Relaxed structures from a DFT study of the reaction O-SiMe3* + AlMe3 → O-AlMe2* + SiMe4 (inhibitor's displacement; following O-H* + SiMe3(NMe2) → O-SiMe3* + HNMe2; the grafted Si is bonded to one O of the surface) on α-cristobalite SiO2(101) with 4.9 single silanols per nm²

They can include metastable forms and reference structures, such as a clean host or a free molecule. Learned potentials proposed many of the starting structures, and made any amorphous part.

A slab (AlC2H21O64Si32), relaxed in r2SCAN+rVV10 with the first 40 atoms held:
120
Lattice="12.8567 0 0 -2.0524 12.6918 0 0 0 27.5" pbc="T T F"
H 7.08 2.814 6
H 3.353 5.987 6
H -0.375 9.16 6
H 8.755 12.333 6
H 1.73 0.184 6.474
H 10.859 3.357 6.474
H 7.132 6.53 6.474
H 3.405 9.703 6.474
O 5.86 1.102 7.332
O 2.133 4.275 7.332
O 11.262 7.448 7.332
O 7.535 10.621 7.332
Si 6.589 2.542 7.355
Si 2.862 5.715 7.355
Si -0.866 8.888 7.355
Si 8.264 12.061 7.355
Si 2.254 0.294 7.843
O 9.266 0.518 7.774
Si 11.383 3.467 7.843
O 5.539 3.691 7.774
Si 7.656 6.64 7.843
O 1.812 6.864 7.774
Si 3.929 9.813 7.843
O 10.942 10.037 7.774
O 0 2.816 7.898
O 9.129 5.989 7.898
O 5.402 9.162 7.898
O 1.675 12.335 7.898
Si 5.232 0.017 8.345
O 2.383 1.84 8.29
Si 1.505 3.19 8.345
O 11.512 5.013 8.29
Si 10.634 6.363 8.345
O 7.785 8.186 8.29
Si 6.907 9.536 8.345
O 4.058 11.358 8.29
O 7.806 2.577 8.414
O 4.078 5.75 8.414
O 0.351 8.923 8.414
O 9.48 12.096 8.414
Si 9.105 1.717 8.856
O 10.406 2.674 8.866
Si 5.378 4.894 8.856
O 6.681 5.849 8.863
Si 1.65 8.065 8.852
O 2.954 9.02 8.862
Si 10.782 11.237 8.855
O -0.778 12.198 8.861
O 5.226 0.668 9.823
O 1.508 3.838 9.82
O 10.638 7.001 9.826
O 6.951 10.192 9.814
O 1.459 7.482 10.345
O 8.913 1.14 10.359
O 5.195 4.347 10.367
O 10.612 10.653 10.352
O 5.457 8.526 11.185
Si 6.252 9.934 11.232
O 1.675 11.741 11.243
Si 4.526 0.449 11.26
O 0.015 2.216 11.254
Si 0.816 3.625 11.256
O 9.18 5.361 11.271
Si 9.963 6.781 11.27
O 5.217 11.142 11.534
O 3.56 1.69 11.614
O -0.185 4.852 11.574
O 8.948 7.997 11.593
Si 9.372 1.354 11.9
Si 5.644 4.573 11.908
Si 1.916 7.74 11.879
Si 11.071 10.89 11.892
O 3.391 7.133 12.147
O 10.841 0.764 12.18
O 7.108 3.963 12.189
O 2.04 9.306 12.21
O -0.327 10.289 12.2
O -1.689 12.467 12.219
O 9.454 2.918 12.274
O 5.762 6.141 12.286
O 5.723 0.453 12.369
Si 12.395 1.148 12.387
O 1.976 3.657 12.381
Si 8.663 4.319 12.409
O 11.121 6.82 12.399
Si 4.934 7.521 12.355
O 7.384 9.972 12.385
Si 1.228 10.697 12.428
Si -0.406 5.962 12.737
Si 8.721 9.124 12.739
Si 4.979 12.267 12.658
O 8.313 0.533 12.834
Si 3.301 2.813 12.759
O 4.577 3.803 12.849
O 0.864 6.957 12.83
O 9.983 10.126 12.824
O 5.183 8.292 13.779
O 1.599 11.348 13.826
O -0.206 1.8 13.855
O 8.921 4.979 13.874
H 4.926 10.502 14.095
O 4.582 11.414 14.051
H 0.707 1.763 14.176
O 2.907 2.142 14.181
H 9.835 4.954 14.188
O -0.76 5.233 14.15
H 6.069 8.191 14.157
O 8.355 8.418 14.16
H -0.299 4.419 14.374
H 8.804 7.6 14.394
H 3.53 1.559 14.633
Al 2.844 11.462 15.056
H 5.39 1.351 15.232
H 3.08 8.936 15.496
C 5.044 0.544 15.889
C 3.049 9.838 16.115
H 4.137 0.889 16.399
H 5.801 0.481 16.679
H 3.953 9.835 16.732
H 2.205 9.715 16.802

A slab (AlC2H21O64Si32), relaxed in r2SCAN+rVV10 with the first 40 atoms held:
120
Lattice="12.8567 0 0 -2.0524 12.6918 0 0 0 27.5" pbc="T T F"
H 7.08 2.814 6
H 3.353 5.987 6
H -0.375 9.16 6
H 8.755 12.333 6
H 1.73 0.184 6.474
H 10.859 3.357 6.474
H 7.132 6.53 6.474
H 3.405 9.703 6.474
O 5.86 1.102 7.332
O 2.133 4.275 7.332
O 11.262 7.448 7.332
O 7.535 10.621 7.332
Si 6.589 2.542 7.355
Si 2.862 5.715 7.355
Si -0.866 8.888 7.355
Si 8.264 12.061 7.355
Si 2.254 0.294 7.843
O 9.266 0.518 7.774
Si 11.383 3.467 7.843
O 5.539 3.691 7.774
Si 7.656 6.64 7.843
O 1.812 6.864 7.774
Si 3.929 9.813 7.843
O 10.942 10.037 7.774
O 0 2.816 7.898
O 9.129 5.989 7.898
O 5.402 9.162 7.898
O 1.675 12.335 7.898
Si 5.232 0.017 8.345
O 2.383 1.84 8.29
Si 1.505 3.19 8.345
O 11.512 5.013 8.29
Si 10.634 6.363 8.345
O 7.785 8.186 8.29
Si 6.907 9.536 8.345
O 4.058 11.358 8.29
O 7.806 2.577 8.414
O 4.078 5.75 8.414
O 0.351 8.923 8.414
O 9.48 12.096 8.414
Si 9.102 1.719 8.845
Si 5.38 4.893 8.849
O 10.408 2.67 8.865
O 6.681 5.847 8.866
Si 1.649 8.069 8.864
O 2.958 9.014 8.862
Si 10.776 11.238 8.852
O -0.775 12.192 8.866
O 5.285 0.644 9.829
O 1.558 3.793 9.845
O 10.667 7.001 9.825
O 6.919 10.165 9.829
O 8.862 1.14 10.328
O 5.198 4.308 10.347
O 10.54 10.68 10.348
O 1.449 7.546 10.383
O 0.062 2.125 11.221
O 9.233 5.31 11.225
O 1.824 11.573 11.174
Si 4.634 0.302 11.26
Si 0.89 3.513 11.282
Si 10.013 6.73 11.27
O 5.52 8.48 11.279
Si 6.281 9.911 11.286
O 3.562 1.481 11.596
O -0.091 4.736 11.641
O 8.994 7.924 11.633
O 5.256 11.106 11.639
Si 9.389 1.326 11.842
Si 5.696 4.505 11.873
Si 1.925 7.721 11.928
Si 11.064 10.844 11.871
O 10.847 0.653 11.986
O -0.318 10.225 12.006
O 7.169 3.904 12.119
O 3.402 7.098 12.115
O 9.557 2.888 12.228
Si 12.363 1.077 12.326
O 5.757 6.055 12.295
O -1.686 12.404 12.308
O 5.765 0.357 12.411
O 2.044 3.433 12.431
Si 8.723 4.264 12.358
O 11.18 6.722 12.389
Si 4.946 7.452 12.4
O 2.013 9.258 12.413
O 7.465 9.938 12.385
Si 1.197 10.662 12.384
Si 3.418 2.639 12.691
O 8.354 0.586 12.827
O 4.657 3.659 12.803
Si -0.356 5.869 12.769
Si 8.765 9.063 12.766
O 10.049 10.044 12.846
Si 5.068 12.236 12.793
O 0.901 6.875 12.86
O 1.326 11.498 13.728
O 12.507 1.852 13.754
O 8.942 4.932 13.828
O 5.103 8.104 13.876
O 3.356 1.849 14.175
H 9.848 4.904 14.168
O -0.708 5.132 14.179
H 6 8.255 14.201
O 8.41 8.366 14.192
H -0.4 4.222 14.274
O 4.993 11.59 14.268
H 8.764 7.488 14.363
H 4.381 10.865 14.417
H -0.134 1.31 14.523
H 3.953 2.24 14.829
H -1.523 12.245 15.011
Al 1.056 12.667 14.985
C -0.773 12.643 15.701
H 5.534 0.449 15.802
H 0.955 0.927 16.082
C 4.569 0.22 16.263
H -0.799 11.978 16.572
H 2.677 12.007 16.858
H 4.352 1.012 16.99
